Relaxed structures: C2/m Ni3Sn4(20-1) on P6/mmm NbB2(10-11)

3 cells of Ni3Sn4(20-1) on 6 of NbB2(10-11), with [1-32] along [1-543]; the film is strained by −0.5% and −4.4% in the plane and +2.2% along its normal. The learned potential PET-MAD placed the film on the substrate, for up to three pairs of terminations. DFT then relaxed up to 6 Å on each side of the interface, with the rest of the substrate held and the rest of the film rigid, and the same atoms of each slab alone.

The interface (72 B, 36 Nb, 27 Ni and 36 Sn atoms), relaxed in r2SCAN+rVV10:
171
Lattice="-7.7456 4.2684 0 -3.0982 -8.5368 0 0 0 38.4" pbc="T T F"
B -6.195 -6.623 6.702
B -3.097 -6.623 6.702
B -7.744 -2.355 6.702
B -4.646 -2.355 6.702
B -1.547 -2.355 6.702
B -6.195 1.914 6.702
B -4.646 -5.993 7.109
Nb -9.293 -4.147 7.092
Nb -6.194 -4.146 7.092
Nb -3.096 -4.146 7.092
B -9.294 -1.725 7.109
B -6.196 -1.725 7.109
B -3.097 -1.725 7.109
Nb -7.744 0.122 7.092
Nb -4.645 0.122 7.092
Nb -1.547 0.122 7.092
B -7.745 2.544 7.109
B -4.646 2.544 7.109
B -7.745 -4.895 8.731
B -4.646 -4.895 8.731
B -9.294 -0.627 8.731
B -6.196 -0.627 8.731
B -3.097 -0.627 8.731
B -7.745 3.641 8.731
Nb -6.195 -6.731 9.095
Nb -3.097 -6.731 9.095
Nb -7.744 -2.463 9.095
Nb -4.646 -2.463 9.095
Nb -1.548 -2.463 9.095
Nb -6.195 1.806 9.095
B -9.295 -4.322 9.424
B -6.196 -4.322 9.424
B -3.098 -4.322 9.424
B -7.745 -0.053 9.424
B -4.647 -0.053 9.424
B -1.549 -0.053 9.424
B -4.647 -7.458 10.821
B -9.295 -3.19 10.821
B -6.196 -3.189 10.821
B -3.098 -3.19 10.821
B -7.746 1.079 10.821
B -4.647 1.079 10.821
Nb -7.745 -5.045 11.17
Nb -4.647 -5.045 11.17
Nb -9.294 -0.776 11.17
Nb -6.196 -0.776 11.17
Nb -3.097 -0.776 11.17
Nb -7.745 3.492 11.17
B -3.098 -6.913 11.52
B -7.746 -2.645 11.52
B -4.647 -2.645 11.52
B -1.549 -2.645 11.52
B -6.196 1.624 11.52
B -3.098 1.624 11.52
B -6.196 -5.789 12.911
B -3.098 -5.789 12.911
B -7.746 -1.52 12.911
B -4.647 -1.52 12.911
B -1.549 -1.52 12.911
B -6.196 2.748 12.911
Nb -4.648 -7.635 13.236
Nb -9.297 -3.361 13.245
Nb -6.197 -3.362 13.239
Nb -3.1 -3.367 13.245
Nb -4.648 0.895 13.247
Nb -7.742 0.9 13.253
B -7.751 -5.227 13.604
B -4.647 -5.221 13.6
B -9.293 -0.956 13.609
B -6.202 -0.959 13.613
B -3.093 -0.96 13.607
B -7.746 3.303 13.61
B -3.096 -8.355 14.977
B -7.747 -4.076 14.979
B -4.651 -4.079 15.001
B -1.548 -4.08 15.009
B -6.201 0.18 15.014
B -3.095 0.179 15.003
Nb -6.196 -5.925 15.329
Nb -3.116 -5.919 15.325
Nb -7.754 -1.672 15.335
Nb -4.652 -1.66 15.31
Nb -1.545 -1.674 15.343
Nb -6.193 2.581 15.341
B -9.294 -3.502 15.684
B -6.202 -3.503 15.693
B -3.107 -3.511 15.7
B -4.644 0.741 15.71
B -1.553 0.744 15.684
B -7.743 0.758 15.732
B -4.651 -6.638 17.069
B -4.642 1.9 17.095
B -9.316 -2.375 17.162
B -6.218 -2.382 17.166
B -3.093 -2.397 17.168
B -7.719 1.897 17.214
Nb -10.812 -4.212 17.302
Nb -7.761 -4.233 17.31
Nb -4.669 -4.215 17.381
Nb -1.556 -4.185 17.383
Nb -6.221 0.028 17.387
Nb -3.088 0.022 17.378
B -4.661 -1.841 17.637
B -3.116 -6.075 17.748
B -6.198 -6.058 17.758
B -7.784 -1.785 17.798
B -1.539 -1.853 17.868
B -6.163 2.448 17.905
Ni -4.674 -6.639 19.072
Ni -4.507 1.554 19.064
Ni -8.241 -0.7 19.614
Ni -9.049 -5.061 19.799
Sn -4.165 -1.319 19.805
Sn -7.512 -3.045 19.854
Sn -3.025 -4.807 20.013
Ni -1.722 -2.593 20.008
Sn -0.666 -0.336 19.951
Sn -6.838 1.178 20.403
Ni -5.124 -3.578 20.461
Ni -9.889 -2.747 20.928
Sn -6.501 -5.677 20.957
Ni -2.782 0.439 20.951
Ni -6.298 -1.221 21.129
Sn -8.412 -1.39 22.52
Sn -4.1 -7.128 22.584
Sn -9.221 -4.497 22.643
Sn -2.011 -1.676 22.576
Sn -4.652 0.003 22.62
Sn -5.587 -2.946 22.85
Sn -6.746 -5.664 24.114
Sn -3.123 -4.246 24.127
Sn -7.246 1.455 24.091
Ni -7.659 -3.169 24.422
Ni -0.424 -0.381 24.399
Ni -3.973 -1.732 24.5
Ni -4.424 -6.325 24.915
Ni -8.555 -0.633 24.915
Ni -4.94 0.789 24.915
Ni -8.956 -5.227 25.371
Ni -5.341 -3.804 25.371
Ni -1.727 -2.381 25.371
Sn -9.864 -2.705 25.706
Sn -6.25 -1.282 25.706
Sn -2.635 0.141 25.706
Sn -7.337 -4.026 27.031
Sn -3.722 -2.603 27.031
Sn -7.853 3.088 27.031
Sn -4.702 -5.504 27.272
Sn -8.833 0.187 27.272
Sn -5.218 1.61 27.272
Sn -9.911 -2.547 28.735
Sn -6.296 -1.124 28.735
Sn -2.681 0.298 28.735
Ni -6.701 -5.723 28.895
Ni -3.086 -4.3 28.895
Ni -7.217 1.391 28.895
Ni -7.588 -3.234 29.399
Ni -3.973 -1.812 29.399
Ni -0.359 -0.389 29.399
Ni -4.406 -6.361 29.815
Ni -8.537 -0.67 29.815
Ni -4.923 0.753 29.815
Sn -8.903 -5.304 30.245
Sn -5.289 -3.882 30.245
Sn -1.674 -2.459 30.245
Sn -6.425 -6.525 31.603
Sn -2.81 -5.102 31.603
Sn -6.941 0.589 31.603
Sn -3.726 -8.08 31.79
Sn -7.857 -2.389 31.79
Sn -4.243 -0.966 31.79

The strained slab of C2/m Ni3Sn4(20-1) alone (27 Ni and 36 Sn atoms), relaxed in r2SCAN+rVV10:
63
Lattice="-7.7456 4.2684 0 -3.0982 -8.5368 0 0 0 25.6" pbc="T T F"
Sn -7.67 -3.057 6.716
Sn -4.103 -1.592 6.725
Sn -0.477 -0.233 6.709
Sn -3.038 -4.518 7.082
Ni -4.443 -6.465 7.283
Ni -8.459 -0.716 7.299
Ni -4.906 0.723 7.34
Ni -9.008 -5.151 7.511
Ni -5.353 -3.745 7.495
Ni -1.799 -2.354 7.477
Sn -7.189 1.268 7.948
Sn -6.681 -5.845 7.962
Ni -9.861 -2.748 7.988
Ni -6.234 -1.353 8.071
Ni -2.617 0.059 8.061
Sn -4.113 -7.157 9.668
Sn -8.316 -1.489 9.671
Sn -4.647 -0.103 9.705
Sn -9.238 -4.403 9.877
Sn -5.587 -3.029 9.877
Sn -2.007 -1.62 9.873
Sn -6.725 -5.718 11.127
Sn -7.223 1.403 11.127
Sn -3.103 -4.289 11.159
Ni -7.612 -3.202 11.581
Ni -4.004 -1.782 11.618
Ni -0.397 -0.362 11.579
Ni -4.409 -6.36 11.999
Ni -8.54 -0.669 11.999
Ni -4.925 0.754 11.999
Ni -8.941 -5.262 12.455
Ni -5.326 -3.84 12.455
Ni -1.712 -2.417 12.455
Sn -9.85 -2.74 12.79
Sn -6.235 -1.318 12.79
Sn -2.621 0.105 12.79
Sn -7.322 -4.061 14.115
Sn -3.707 -2.638 14.115
Sn -7.838 3.053 14.115
Sn -4.687 -5.539 14.357
Sn -8.818 0.152 14.357
Sn -5.204 1.575 14.357
Sn -9.896 -2.583 15.819
Sn -6.281 -1.16 15.819
Sn -2.667 0.263 15.819
Ni -6.686 -5.758 15.979
Ni -3.071 -4.335 15.979
Ni -7.202 1.356 15.979
Ni -7.573 -3.27 16.483
Ni -3.958 -1.847 16.483
Ni -0.344 -0.424 16.483
Ni -4.391 -6.396 16.899
Ni -8.522 -0.705 16.899
Ni -4.908 0.718 16.899
Sn -8.889 -5.34 17.329
Sn -5.274 -3.917 17.329
Sn -1.659 -2.494 17.329
Sn -6.41 -6.56 18.687
Sn -2.795 -5.137 18.687
Sn -6.926 0.554 18.687
Sn -3.711 -8.116 18.874
Sn -7.843 -2.424 18.874
Sn -4.228 -1.002 18.874

The interface (72 B, 36 Nb, 27 Ni and 36 Sn atoms), relaxed in r2SCAN+rVV10:
171
Lattice="-7.7456 4.2684 0 -3.0982 -8.5368 0 0 0 38.4" pbc="T T F"
B -6.195 -6.623 6.569
B -3.097 -6.623 6.569
B -7.744 -2.355 6.569
B -4.646 -2.355 6.569
B -1.547 -2.355 6.569
B -6.195 1.914 6.569
B -4.646 -5.993 6.976
Nb -9.293 -4.147 6.959
Nb -6.194 -4.146 6.959
Nb -3.096 -4.146 6.959
B -9.294 -1.725 6.976
B -6.196 -1.725 6.976
B -3.097 -1.725 6.976
Nb -7.744 0.122 6.959
Nb -4.645 0.122 6.959
Nb -1.547 0.122 6.959
B -7.745 2.544 6.976
B -4.646 2.544 6.976
B -7.745 -4.895 8.598
B -4.646 -4.895 8.598
B -9.294 -0.627 8.598
B -6.196 -0.627 8.598
B -3.097 -0.627 8.598
B -7.745 3.641 8.598
Nb -6.195 -6.731 8.962
Nb -3.097 -6.731 8.962
Nb -7.744 -2.463 8.962
Nb -4.646 -2.463 8.962
Nb -1.548 -2.463 8.962
Nb -6.195 1.806 8.962
B -9.295 -4.322 9.291
B -6.196 -4.322 9.291
B -3.098 -4.322 9.291
B -7.745 -0.053 9.291
B -4.647 -0.053 9.291
B -1.549 -0.053 9.291
B -4.647 -7.458 10.688
B -9.295 -3.19 10.688
B -6.196 -3.189 10.688
B -3.098 -3.19 10.688
B -7.746 1.079 10.688
B -4.647 1.079 10.688
Nb -7.745 -5.045 11.037
Nb -4.647 -5.045 11.037
Nb -9.294 -0.776 11.037
Nb -6.196 -0.776 11.037
Nb -3.097 -0.776 11.037
Nb -7.745 3.492 11.037
B -3.098 -6.913 11.386
B -7.746 -2.645 11.386
B -4.647 -2.645 11.386
B -1.549 -2.645 11.386
B -6.196 1.624 11.386
B -3.098 1.624 11.386
B -6.196 -5.789 12.778
B -3.098 -5.789 12.778
B -7.746 -1.52 12.778
B -4.647 -1.52 12.778
B -1.549 -1.52 12.778
B -6.196 2.748 12.778
Nb -4.649 -7.637 13.115
Nb -9.293 -3.364 13.114
Nb -6.2 -3.367 13.121
Nb -3.102 -3.375 13.125
Nb -7.747 0.899 13.112
Nb -4.648 0.901 13.108
B -7.743 -5.221 13.47
B -4.651 -5.225 13.483
B -9.295 -0.957 13.477
B -6.19 -0.962 13.479
B -3.104 -0.961 13.478
B -7.747 3.313 13.468
B -3.1 -8.35 14.857
B -7.744 -4.074 14.873
B -4.647 -4.075 14.882
B -1.551 -4.078 14.879
B -6.198 0.195 14.859
B -3.101 0.192 14.867
Nb -6.203 -5.925 15.194
Nb -3.098 -5.926 15.198
Nb -7.746 -1.658 15.197
Nb -4.65 -1.666 15.224
Nb -1.552 -1.666 15.178
Nb -6.199 2.619 15.171
B -9.295 -3.505 15.563
B -6.196 -3.505 15.588
B -3.104 -3.505 15.591
B -7.749 0.767 15.573
B -4.646 0.772 15.56
B -1.555 0.762 15.557
B -4.649 -6.657 17.026
B -9.303 -2.39 17.062
B -6.193 -2.382 17.103
B -7.743 1.905 17.116
B -4.668 1.912 17.065
Nb -3.118 -8.517 17.213
Nb -7.761 -4.191 17.239
Nb -4.633 -4.222 17.237
B -3.079 -2.387 17.156
Nb -6.187 0.087 17.2
Nb -3.099 0.056 17.199
Nb -1.529 -4.203 17.259
B -6.195 -6.074 17.617
B -3.105 -6.112 17.569
B -7.746 -1.802 17.6
B -1.545 -1.785 17.58
B -6.194 2.498 17.578
B -4.639 -1.846 17.672
Sn -7.52 0.201 19.737
Sn -6.358 -6.636 19.817
Sn -3.019 -5.223 19.779
Sn -4.655 -0.935 19.808
Sn -8.032 -2.897 19.929
Sn -0.81 0.185 19.96
Sn -5.554 -3.892 21.31
Sn -6.12 3.174 21.335
Sn -2.014 -2.442 21.398
Ni -6.505 -1.435 21.539
Ni -10.068 -2.771 21.581
Ni -2.919 -0.021 21.553
Ni -6.914 -5.979 22.127
Ni -7.444 1.121 22.093
Ni -3.265 -4.521 22.173
Ni -7.804 -3.501 22.633
Ni -4.228 -2.037 22.631
Ni -0.596 -0.572 22.576
Sn -4.575 -6.644 22.863
Sn -8.699 -0.987 22.887
Sn -5.126 0.442 22.872
Sn -9.797 -3.706 24.246
Sn -6.195 -2.289 24.255
Sn -2.573 -0.842 24.252
Sn -7.168 -5.168 24.51
Sn -3.551 -3.732 24.53
Sn -7.694 1.957 24.484
Sn -4.633 -6.492 25.831
Sn -8.764 -0.8 25.831
Sn -5.149 0.623 25.831
Ni -5.541 -3.971 26.164
Ni -1.926 -2.548 26.164
Ni -6.058 3.143 26.164
Ni -10.074 -2.875 26.619
Ni -6.46 -1.452 26.619
Ni -2.845 -0.03 26.619
Ni -6.861 -6.046 27.075
Ni -3.246 -4.623 27.075
Ni -7.377 1.068 27.075
Sn -7.765 -3.53 27.47
Sn -4.15 -2.107 27.47
Sn -0.536 -0.685 27.47
Sn -5.248 -4.823 28.757
Sn -1.634 -3.4 28.757
Sn -5.765 2.291 28.757
Sn -2.595 -6.326 28.934
Sn -6.726 -0.635 28.934
Sn -3.112 0.788 28.934
Ni -4.604 -6.524 30.58
Sn -7.788 -3.421 30.591
Sn -4.173 -1.998 30.591
Ni -8.735 -0.833 30.58
Sn -0.558 -0.576 30.591
Ni -5.121 0.59 30.58
Ni -5.461 -4.115 31.158
Ni -1.847 -2.692 31.158
Ni -5.978 2.999 31.158
Ni -10.063 -2.891 31.289
Ni -6.448 -1.468 31.289
Ni -2.834 -0.045 31.289
Sn -6.76 -6.24 31.894
Sn -3.145 -4.817 31.894
Sn -7.276 0.874 31.894

The strained slab of C2/m Ni3Sn4(20-1) alone (27 Ni and 36 Sn atoms), relaxed in r2SCAN+rVV10:
63
Lattice="-7.7456 4.2684 0 -3.0982 -8.5368 0 0 0 25.6" pbc="T T F"
Sn -3.017 -5.359 6.709
Sn -7.148 0.332 6.709
Sn -3.533 1.755 6.708
Sn -8.059 -2.71 6.811
Sn -4.444 -1.287 6.811
Sn -0.829 0.136 6.811
Sn -5.587 -3.937 8.258
Sn -1.972 -2.514 8.258
Sn -6.103 3.177 8.258
Ni -10.068 -2.901 8.616
Ni -6.454 -1.479 8.616
Ni -2.839 -0.056 8.616
Ni -6.906 -5.982 9.124
Ni -3.292 -4.559 9.124
Ni -7.423 1.133 9.124
Ni -7.794 -3.51 9.596
Ni -4.179 -2.088 9.597
Ni -0.565 -0.665 9.596
Sn -4.568 -6.7 9.674
Sn -8.699 -1.009 9.674
Sn -5.084 0.414 9.674
Sn -9.795 -3.718 11.228
Sn -6.181 -2.295 11.228
Sn -2.566 -0.872 11.228
Sn -7.159 -5.192 11.489
Sn -3.544 -3.77 11.489
Sn -7.676 1.922 11.489
Sn -4.628 -6.511 12.809
Sn -8.759 -0.82 12.809
Sn -5.144 0.603 12.809
Ni -5.536 -3.99 13.142
Ni -1.921 -2.568 13.142
Ni -6.052 3.123 13.142
Ni -10.069 -2.895 13.596
Ni -6.454 -1.472 13.596
Ni -2.84 -0.049 13.596
Ni -6.856 -6.066 14.052
Ni -3.241 -4.643 14.052
Ni -7.372 1.048 14.052
Sn -7.76 -3.55 14.448
Sn -4.145 -2.127 14.448
Sn -0.53 -0.704 14.448
Sn -5.243 -4.843 15.735
Sn -1.629 -3.42 15.735
Sn -5.76 2.271 15.735
Sn -2.59 -6.346 15.912
Sn -6.721 -0.654 15.912
Sn -3.106 0.768 15.912
Ni -4.599 -6.544 17.558
Sn -7.782 -3.441 17.569
Sn -4.168 -2.018 17.569
Ni -8.73 -0.853 17.558
Sn -0.553 -0.595 17.569
Ni -5.116 0.57 17.558
Ni -5.456 -4.135 18.136
Ni -1.842 -2.712 18.136
Ni -5.973 2.979 18.136
Ni -10.058 -2.91 18.266
Ni -6.443 -1.488 18.266
Ni -2.829 -0.065 18.266
Sn -6.754 -6.26 18.871
Sn -3.14 -4.837 18.871
Sn -7.271 0.854 18.871

The interface (72 B, 36 Nb, 27 Ni and 36 Sn atoms), relaxed in r2SCAN+rVV10:
171
Lattice="-7.7456 4.2684 0 -3.0982 -8.5368 0 0 0 40.32" pbc="T T F"
B -6.195 -6.623 7.247
B -3.097 -6.623 7.247
B -7.744 -2.355 7.247
B -4.646 -2.355 7.247
B -1.547 -2.355 7.247
B -6.195 1.914 7.247
Nb -9.293 -4.147 7.637
Nb -6.194 -4.146 7.637
Nb -3.096 -4.146 7.637
Nb -7.744 0.122 7.637
Nb -4.645 0.122 7.637
Nb -1.547 0.122 7.637
B -4.646 -5.993 7.654
B -9.294 -1.725 7.654
B -6.196 -1.725 7.654
B -3.097 -1.725 7.654
B -7.745 2.544 7.654
B -4.646 2.544 7.654
B -7.745 -4.895 9.276
B -4.646 -4.895 9.276
B -9.294 -0.627 9.276
B -6.196 -0.627 9.276
B -3.097 -0.627 9.276
B -7.745 3.641 9.276
Nb -6.195 -6.731 9.64
Nb -3.097 -6.731 9.64
Nb -7.744 -2.463 9.64
Nb -4.646 -2.463 9.64
Nb -1.548 -2.463 9.64
Nb -6.195 1.806 9.64
B -9.295 -4.322 9.968
B -6.196 -4.322 9.968
B -3.098 -4.322 9.968
B -7.745 -0.053 9.968
B -4.647 -0.053 9.968
B -1.549 -0.053 9.968
B -4.647 -7.458 11.366
B -9.295 -3.19 11.366
B -6.196 -3.189 11.366
B -3.098 -3.19 11.366
B -7.746 1.079 11.366
B -4.647 1.079 11.366
Nb -7.745 -5.045 11.714
Nb -4.647 -5.045 11.714
Nb -9.294 -0.776 11.714
Nb -6.196 -0.776 11.714
Nb -3.097 -0.776 11.714
Nb -7.745 3.492 11.714
B -3.098 -6.913 12.064
B -7.746 -2.645 12.064
B -4.647 -2.645 12.064
B -1.549 -2.645 12.064
B -6.196 1.624 12.064
B -3.098 1.624 12.064
B -6.196 -5.789 13.455
B -3.098 -5.789 13.455
B -7.746 -1.52 13.455
B -4.647 -1.52 13.455
B -1.549 -1.52 13.455
B -6.196 2.748 13.455
Nb -4.645 -7.631 13.787
Nb -9.299 -3.366 13.799
Nb -6.204 -3.366 13.799
Nb -3.095 -3.372 13.791
Nb -7.749 0.891 13.796
Nb -4.646 0.903 13.783
B -6.198 -0.956 14.147
B -3.093 -0.957 14.143
B -7.751 -5.226 14.157
B -4.645 -5.227 14.156
B -9.292 -0.958 14.157
B -7.744 3.307 14.16
B -6.2 0.191 15.535
B -3.096 0.19 15.525
B -3.094 -8.347 15.55
B -7.745 -4.078 15.559
B -4.649 -4.077 15.554
B -1.55 -4.071 15.564
Nb -4.644 -1.663 15.845
Nb -6.203 -5.929 15.865
Nb -3.096 -5.92 15.882
Nb -7.747 -1.653 15.879
Nb -1.543 -1.665 15.872
Nb -6.204 2.61 15.899
B -4.646 0.776 16.217
B -1.542 0.758 16.23
B -9.292 -3.51 16.261
B -6.202 -3.502 16.251
B -3.101 -3.498 16.259
B -7.748 0.773 16.259
B -4.654 -6.655 17.706
B -9.276 -2.398 17.771
B -6.185 -2.38 17.819
B -3.109 -2.365 17.843
Nb -3.104 0.045 17.844
B -7.748 1.894 17.828
B -4.654 1.895 17.756
Nb -3.104 -8.511 17.904
Nb -7.725 -4.211 17.923
Nb -4.675 -4.188 17.914
Nb -1.549 -4.176 17.917
Nb -6.169 0.054 17.865
B -6.193 -6.055 18.246
B -3.102 -6.122 18.237
B -7.74 -1.822 18.276
B -4.644 -1.778 18.255
B -1.555 -1.795 18.36
B -6.187 2.467 18.358
Sn -7.307 -0.419 20.317
Sn -3.098 -5.671 20.384
Sn -3.328 1.1 20.371
Sn -5.662 -4.142 20.921
Sn -6.193 2.983 20.945
Sn -2.026 -2.683 21.025
Ni -5.344 0.491 21.802
Ni -7.934 -3.447 21.948
Ni -4.753 -6.619 22.004
Ni -8.972 -0.956 21.992
Ni -0.746 -0.62 22.008
Ni -4.351 -2.055 22.061
Ni -7.137 -5.893 22.43
Ni -7.641 1.243 22.51
Ni -3.526 -4.403 22.604
Sn -10.222 -2.96 22.922
Sn -6.625 -1.467 22.949
Sn -3.053 -0.069 22.974
Sn -5.63 1.425 24.213
Sn -5.106 -5.68 24.27
Sn -9.242 0.011 24.277
Sn -7.719 -4.27 24.428
Sn -4.118 -2.814 24.499
Sn -8.233 2.86 24.46
Sn -10.264 -2.908 25.847
Sn -6.649 -1.485 25.847
Sn -3.034 -0.062 25.847
Ni -5.741 -4.006 26.18
Ni -2.126 -2.583 26.18
Ni -6.257 3.108 26.18
Ni -4.822 -6.524 26.635
Ni -8.953 -0.833 26.635
Ni -5.339 0.59 26.635
Ni -8.036 -3.353 27.09
Ni -4.421 -1.931 27.09
Ni -0.807 -0.508 27.09
Sn -7.127 -5.875 27.426
Sn -3.513 -4.453 27.426
Sn -7.643 1.239 27.426
Sn -9.658 -4.548 28.775
Sn -6.044 -3.125 28.775
Sn -2.429 -1.702 28.775
Sn -4.547 -7.343 28.979
Sn -8.678 -1.651 28.979
Sn -5.064 -0.229 28.979
Sn -7.105 -5.974 30.423
Sn -3.49 -4.551 30.423
Sn -7.621 1.14 30.423
Ni -10.286 -2.87 30.599
Ni -6.672 -1.447 30.599
Ni -3.057 -0.025 30.599
Ni -5.797 -3.917 31.177
Ni -2.183 -2.494 31.177
Ni -6.313 3.197 31.177
Ni -4.85 -6.476 31.427
Ni -8.981 -0.785 31.427
Ni -5.366 0.638 31.427
Sn -8.108 -3.222 31.973
Sn -4.494 -1.799 31.973
Sn -0.879 -0.376 31.973
Sn -2.966 -5.986 33.133
Sn -7.097 -0.295 33.133
Sn -3.482 1.128 33.133

The strained slab of C2/m Ni3Sn4(20-1) alone (27 Ni and 36 Sn atoms), relaxed in r2SCAN+rVV10:
63
Lattice="-7.7456 4.2684 0 -3.0982 -8.5368 0 0 0 26.88" pbc="T T F"
Sn -2.911 -6.013 6.895
Sn -7.035 -0.34 6.895
Sn -3.439 1.126 6.893
Sn -5.663 -4.156 8.111
Sn -2.048 -2.736 8.116
Sn -6.179 2.957 8.112
Ni -4.795 -6.56 8.584
Ni -8.925 -0.87 8.584
Ni -5.313 0.553 8.584
Ni -7.994 -3.434 8.851
Ni -4.381 -2.012 8.852
Ni -0.764 -0.589 8.853
Ni -7.097 -5.909 9.419
Ni -3.483 -4.487 9.418
Ni -7.613 1.204 9.418
Sn -10.293 -2.796 9.684
Sn -6.678 -1.373 9.688
Sn -3.063 0.05 9.678
Sn -5.089 -5.722 11.077
Sn -9.22 -0.03 11.077
Sn -5.604 1.393 11.077
Sn -7.722 -4.251 11.271
Sn -4.107 -2.828 11.271
Sn -8.238 2.863 11.271
Sn -10.251 -2.939 12.65
Sn -6.637 -1.516 12.65
Sn -3.022 -0.093 12.65
Ni -5.729 -4.037 12.983
Ni -2.114 -2.614 12.983
Ni -6.245 3.077 12.983
Ni -4.81 -6.555 13.438
Ni -8.941 -0.864 13.438
Ni -5.326 0.559 13.438
Ni -8.023 -3.385 13.893
Ni -4.409 -1.962 13.893
Ni -0.794 -0.539 13.893
Sn -7.115 -5.907 14.229
Sn -3.5 -4.484 14.229
Sn -7.631 1.207 14.229
Sn -9.646 -4.579 15.578
Sn -6.031 -3.156 15.578
Sn -2.417 -1.733 15.578
Sn -4.535 -7.374 15.782
Sn -8.666 -1.683 15.782
Sn -5.051 -0.26 15.782
Sn -7.092 -6.006 17.226
Sn -3.478 -4.583 17.226
Sn -7.609 1.108 17.226
Ni -10.274 -2.901 17.402
Ni -6.659 -1.479 17.402
Ni -3.045 -0.056 17.402
Ni -5.785 -3.948 17.979
Ni -2.17 -2.526 17.979
Ni -6.301 3.166 17.979
Ni -4.837 -6.508 18.23
Ni -8.968 -0.816 18.23
Ni -5.354 0.606 18.23
Sn -8.096 -3.253 18.775
Sn -4.481 -1.831 18.775
Sn -0.867 -0.408 18.775
Sn -2.954 -6.017 19.936
Sn -7.085 -0.326 19.936
Sn -3.47 1.097 19.936
